Relaxed structures from a DFT study of N on O's site in amorphous In-Ga-Zn oxide (In:Ga:Zn = 3:1:2)

They can include metastable forms and reference structures, such as a clean host or a free molecule. Learned potentials proposed many of the starting structures, and made any amorphous part.

A periodic cell (Ga12In36NO95Zn24, charge -1), relaxed in HSE06:
168
Lattice="12.9662 0 0 0 12.9662 0 0 0 12.9662" pbc="T T T"
Ga 0.717 0.448 0.096
Zn 4.559 7.038 0.057
O 6.787 8.552 0.144
Ga 8.794 11.976 0.267
In 10.564 2.047 0.416
O 8.787 3.025 0.59
In 12.114 5.398 0.651
Zn 7.275 1.869 0.755
Zn 3.958 0.044 0.949
O 0.981 4.476 0.896
O 5.929 5.819 0.924
Zn 8.715 4.837 1.122
O 4.964 11.171 1.095
O 2.139 0.539 1.247
In 10.879 9.298 1.206
O 12.683 12.262 1.151
O 7.613 0.02 1.489
Zn 4.831 4.325 1.524
In 0.737 10.513 1.542
In 3.546 9.708 1.699
O 9.754 11.223 1.683
O 11.755 7.295 1.772
O 6.045 2.841 1.864
In 6.854 7.602 1.944
O 4.529 7.959 1.867
O 1.573 8.493 1.856
O 10.587 4.775 1.95
O 9.084 8.428 2.045
O 10.361 1.318 2.461
Ga 1.668 4.214 2.605
O 8.15 5.919 2.608
O 3.358 4.995 2.677
In 6.012 11.903 2.742
In 11.396 12.331 2.839
O 4.388 0.48 2.874
Zn 0.445 7.337 2.902
O 11.992 10.195 2.882
O 2.314 10.942 2.922
In 10.06 6.798 2.954
O 6.91 9.904 2.993
Zn 10.158 3.236 3.097
Zn 8.694 0.483 3.173
In 2.047 0.533 3.295
O 0.469 5.431 3.368
O 1.426 2.614 3.486
In 8.941 10.052 3.545
In 3.996 6.742 3.622
In 5.557 2.018 3.662
O 6.104 7.041 3.874
O 6.934 0.443 4.107
O 12.944 0.116 4.175
O 8.525 3.345 4.206
In 7.106 5.034 4.167
O 9.696 11.993 4.225
Zn 2.013 9.566 4.37
O 5.46 3.831 4.599
O 10.04 8.505 4.554
O 3.797 8.669 4.641
Zn 12.835 2.031 4.689
O 11.398 3.344 4.655
Ga 12.326 4.955 4.738
O 10.723 5.87 4.657
O 0.56 8.231 4.695
In 5.975 9.129 4.73
Zn 11.84 9.344 4.696
O 5.209 11.18 4.672
O 2.581 0.468 5.285
O 3.595 6.131 5.599
O 7.769 10.369 5.593
O 1.713 10.8 5.85
In 6.753 12.2 5.84
In 9.545 3.86 5.902
O 8.026 5.594 5.927
In 3.597 11.726 5.879
O 11.643 10.642 6.095
O 0.267 5.573 6.188
In 10.129 7.05 6.239
In 4.215 4.311 6.332
In 0.213 12.198 6.309
Ga 0.509 7.364 6.394
In 9.967 11.868 6.38
O 0.246 2.521 6.538
O 6.125 8.058 6.545
O 4.293 2.253 6.733
O 8.328 0.137 6.791
In 3.998 7.886 6.759
In 2.184 1.865 6.853
O 11.457 0.193 6.989
O 11.845 7.994 6.969
O 5.15 12.541 7.115
Ga 7.025 6.498 7.21
O 10.35 5.164 7.253
Zn 7.912 9.462 7.304
O 1.917 7.978 7.412
O 3.843 10.085 7.353
O 5.628 5.161 7.54
O 8.725 7.742 7.504
O 9.81 2.589 7.637
O 2.373 3.898 7.613
Zn 1.919 9.966 7.735
Zn 11.853 1.862 7.849
Zn 0.46 4.528 7.81
O 1.403 0.243 7.907
O 9.565 10.521 8.14
Ga 8.695 1.22 8.212
In 11.53 9.703 8.154
In 5.242 1.357 8.332
O 0.328 10.758 8.353
O 7.149 2.14 8.722
O 6.729 10.137 8.75
Ga 10.336 4.244 8.815
O 4.334 7.552 8.83
In 4.854 11.075 8.893
O 12.071 3.616 8.992
O 0.513 6.157 9.115
O 7.113 6.588 9.092
In 2.35 7.06 9.447
Zn 9.033 7.256 9.397
Zn 2.656 3.533 9.467
In 5.226 5.602 9.541
O 9.085 0.064 9.597
In 0.491 12.386 9.658
O 5.464 12.819 9.751
O 11.929 1.108 9.899
O 3.914 2.074 9.859
O 10.45 5.961 9.891
O 11.574 8.519 9.875
O 2.91 11.404 9.881
In 6.138 8.382 9.994
In 8.401 10.82 9.976
O 9.187 3.612 10.178
O 3.259 5.269 10.153
Ga 12.132 6.795 10.17
Ga 7.523 2.944 10.353
O 8.225 8.694 10.418
O 11.594 11.485 10.415
Ga 10.602 0.039 10.648
O 1.908 8.676 10.648
Zn 3.308 0.208 10.757
O 6.209 4.172 10.823
In 12.521 2.847 10.956
O 1.472 3.384 10.956
O 4.911 9.881 10.952
Ga 3.048 10.047 11.136
O 5.489 6.871 11.28
Zn 11.543 9.798 11.332
O 1.416 0.095 11.393
Zn 6.41 12.891 11.424
Zn 9.766 4.971 11.488
O 6.921 1.826 11.715
In 4.887 2.575 11.683
O 12.746 6.591 11.942
N 7.599 11.438 11.87
Zn 6.763 5.679 12.126
O 4.583 0.555 12.225
O 11.242 3.99 12.223
In 2.262 4.796 12.21
Zn 8.531 8.261 12.331
O 9.952 0.285 12.38
O 9.952 9.514 12.377
O 8.625 6.106 12.504
O 2.715 6.728 12.646
In 1.2 8.099 12.636
Zn 6.152 10.298 12.614
O 12.501 1.797 12.811
O 3.859 3.724 12.929
O 12.661 9.524 12.94
O 2.49 10.122 12.893
